Relaxed structures: I4/mmm La2BiO2(101) on Fm-3m Ag(110)

2 cells of La2BiO2(101) on 5 of Ag(110), with [010] along [001]; the film is strained by +0.6% and −1.8% in the plane and +0.7% along its normal. The learned potential PET-MAD placed the film on the substrate, for up to three pairs of terminations. DFT then relaxed up to 6 Å on each side of the interface, with the rest of the substrate held and the rest of the film rigid, and the same atoms of each slab alone.

The interface (40 Ag, 6 Bi, 12 La and 12 O atoms), relaxed in r2SCAN+rVV10:
70
Lattice="0 4.0827 0 -14.4344 0 0 0 0 35.84" pbc="T T F"
Ag -12.99 2.042 6.712
Ag -10.104 2.042 6.712
Ag -7.217 2.042 6.712
Ag -4.33 2.042 6.712
Ag -1.443 2.042 6.712
Ag -14.432 0.001 8.035
Ag -11.545 0.001 8.035
Ag -8.658 0.001 8.035
Ag -5.771 0.001 8.035
Ag -2.884 0.001 8.035
Ag -12.986 2.042 9.535
Ag -10.1 2.042 9.535
Ag -7.213 2.042 9.535
Ag -4.326 2.042 9.535
Ag -1.439 2.042 9.535
Ag -11.547 0.001 10.958
Ag -8.66 0.001 10.958
Ag -5.773 0.001 10.958
Ag -2.886 0.001 10.958
Ag 0.001 0.001 10.958
Ag -12.987 2.05 12.412
Ag -10.103 2.017 12.428
Ag -7.228 2.011 12.422
Ag -4.318 2.033 12.416
Ag -1.451 2.05 12.431
Ag -0.006 0.03 13.844
Ag -5.765 4.043 13.807
Ag -11.53 4.057 13.846
Ag -2.885 0.005 13.9
Ag -8.68 4.015 13.869
Ag -13.018 2.038 15.275
Ag -7.221 1.961 15.267
Ag -4.273 1.992 15.317
Ag -10.117 1.932 15.388
Ag -1.436 2.149 15.36
Ag -0.032 0.163 16.729
Ag -5.603 3.903 16.661
Ag -11.609 3.976 16.68
Ag -2.81 0.128 16.82
Ag -8.733 3.931 16.804
Bi -6.895 1.697 18.175
Bi -13.377 2.759 18.857
O -2.812 0.753 19.236
O -9.552 3.114 19.378
La -10.566 1.073 19.515
La -3.857 2.782 19.62
La -1.024 0.793 20.818
La -7.951 3.084 21.044
O -2.136 2.842 21.21
O -9.127 1.022 21.347
Bi -12.557 2.929 21.959
Bi -5.284 0.902 22.204
O -1.426 0.853 23.184
O -8.7 3 23.291
La -2.63 2.892 23.54
La -9.836 0.959 23.583
La -14.058 0.904 24.703
La -6.841 2.945 24.703
O -7.99 0.901 25.116
O -0.773 2.943 25.116
Bi -4.053 0.897 26.458
Bi -11.27 2.939 26.458
O -0.246 0.899 27.066
O -7.463 2.94 27.066
La -8.604 0.903 27.326
La -1.387 2.944 27.326
La -13.081 0.901 28.608
La -5.864 2.942 28.608
O -6.886 0.898 29.023
O -14.103 2.94 29.023

The strained slab of I4/mmm La2BiO2(101) alone (6 Bi, 12 La and 12 O atoms), relaxed in r2SCAN+rVV10:
30
Lattice="0 4.0827 0 -14.4344 0 0 0 0 23.04" pbc="T T F"
Bi -6.066 0.858 6.566
Bi -13.283 2.899 6.566
O -2.325 0.858 6.677
O -9.542 2.899 6.677
La -10.537 0.858 6.857
La -3.32 2.9 6.857
La -0.818 0.858 8.425
La -8.035 2.899 8.425
O -9.235 0.858 8.761
O -2.018 2.9 8.761
Bi -5.237 0.858 9.438
Bi -12.454 2.9 9.438
O -1.439 0.858 10.734
O -8.656 2.9 10.734
La -9.818 0.858 11.033
La -2.601 2.9 11.033
La -14.035 0.861 12.151
La -6.818 2.902 12.151
O -7.967 0.858 12.564
O -0.75 2.899 12.564
Bi -4.03 0.854 13.906
Bi -11.248 2.896 13.906
O -0.223 0.856 14.514
O -7.44 2.897 14.514
La -8.581 0.859 14.774
La -1.364 2.901 14.774
La -13.058 0.858 16.056
La -5.841 2.899 16.056
O -6.863 0.855 16.47
O -14.08 2.896 16.47

The interface (40 Ag, 6 Bi, 12 La and 12 O atoms), relaxed in r2SCAN+rVV10:
70
Lattice="0 4.0827 0 -14.4344 0 0 0 0 35.84" pbc="T T F"
Ag -12.99 2.042 7.01
Ag -10.104 2.042 7.01
Ag -7.217 2.042 7.01
Ag -4.33 2.042 7.01
Ag -1.443 2.042 7.01
Ag -14.432 0.001 8.333
Ag -11.545 0.001 8.333
Ag -8.658 0.001 8.333
Ag -5.771 0.001 8.333
Ag -2.884 0.001 8.333
Ag -12.986 2.042 9.833
Ag -10.1 2.042 9.833
Ag -7.213 2.042 9.833
Ag -4.326 2.042 9.833
Ag -1.439 2.042 9.833
Ag -11.547 0.001 11.256
Ag -8.66 0.001 11.256
Ag -5.773 0.001 11.256
Ag -2.886 0.001 11.256
Ag 0.001 0.001 11.256
Ag -12.989 2.035 12.725
Ag -10.085 2.026 12.702
Ag -7.213 2.04 12.736
Ag -4.352 2.053 12.723
Ag -1.446 2.053 12.684
Ag -2.907 0.039 14.093
Ag 0 0.015 14.128
Ag -11.533 4.044 14.095
Ag -5.782 0.015 14.179
Ag -8.646 4.05 14.171
Ag -10.117 1.947 15.643
Ag -1.413 2.127 15.578
Ag -13.026 1.987 15.652
Ag -7.197 1.994 15.702
Ag -4.353 2.145 15.685
Ag -2.838 0.163 16.835
Ag -11.642 3.978 16.878
Ag -8.625 3.979 16.995
Ag -14.415 4.071 17.032
Ag -5.752 0.046 17.137
O -2.242 0.728 19.044
O -9.374 3.197 19.058
La -10.429 1.199 19.428
La -3.29 2.72 19.439
La -0.363 0.804 20.532
La -7.523 3.118 20.54
O -8.63 1.078 20.861
O -1.456 2.843 20.853
Bi -4.814 0.884 21.836
Bi -12.035 3.042 21.802
O -0.916 0.874 22.793
O -8.127 3.046 22.798
La -9.259 1.003 23.196
La -2.055 2.918 23.201
La -13.59 0.945 24.464
La -6.373 2.987 24.464
O -7.513 0.936 24.726
O -0.296 2.978 24.726
Bi -3.681 0.941 25.937
Bi -10.899 2.982 25.937
O -14.192 0.937 26.722
O -6.975 2.978 26.722
La -8.163 0.942 27.049
La -0.946 2.983 27.049
La -12.851 0.937 28.615
La -5.633 2.978 28.615
O -6.638 0.937 28.773
O -13.855 2.978 28.773
Bi -2.909 0.938 28.859
Bi -10.127 2.979 28.859

The strained slab of I4/mmm La2BiO2(101) alone (6 Bi, 12 La and 12 O atoms), relaxed in r2SCAN+rVV10:
30
Lattice="0 4.0827 0 -14.4344 0 0 0 0 23.04" pbc="T T F"
O -2.038 0.946 6.614
O -9.257 2.987 6.614
La -10.287 0.946 7.056
La -3.069 2.987 7.055
La -0.27 0.946 8.279
La -7.488 2.987 8.279
O -8.629 0.946 8.536
O -1.411 2.987 8.536
Bi -4.803 0.947 9.257
Bi -12.021 2.988 9.258
O -0.959 0.946 10.462
O -8.176 2.988 10.463
La -9.333 0.946 10.847
La -2.115 2.988 10.847
La -13.59 0.952 12.065
La -6.373 2.994 12.065
O -7.514 0.943 12.326
O -0.296 2.985 12.326
Bi -3.682 0.948 13.537
Bi -10.899 2.99 13.537
O -14.192 0.944 14.322
O -6.975 2.985 14.322
La -8.163 0.949 14.649
La -0.946 2.99 14.649
La -12.851 0.944 16.216
La -5.634 2.985 16.216
O -6.638 0.944 16.373
O -13.856 2.985 16.373
Bi -2.91 0.945 16.46
Bi -10.127 2.986 16.46
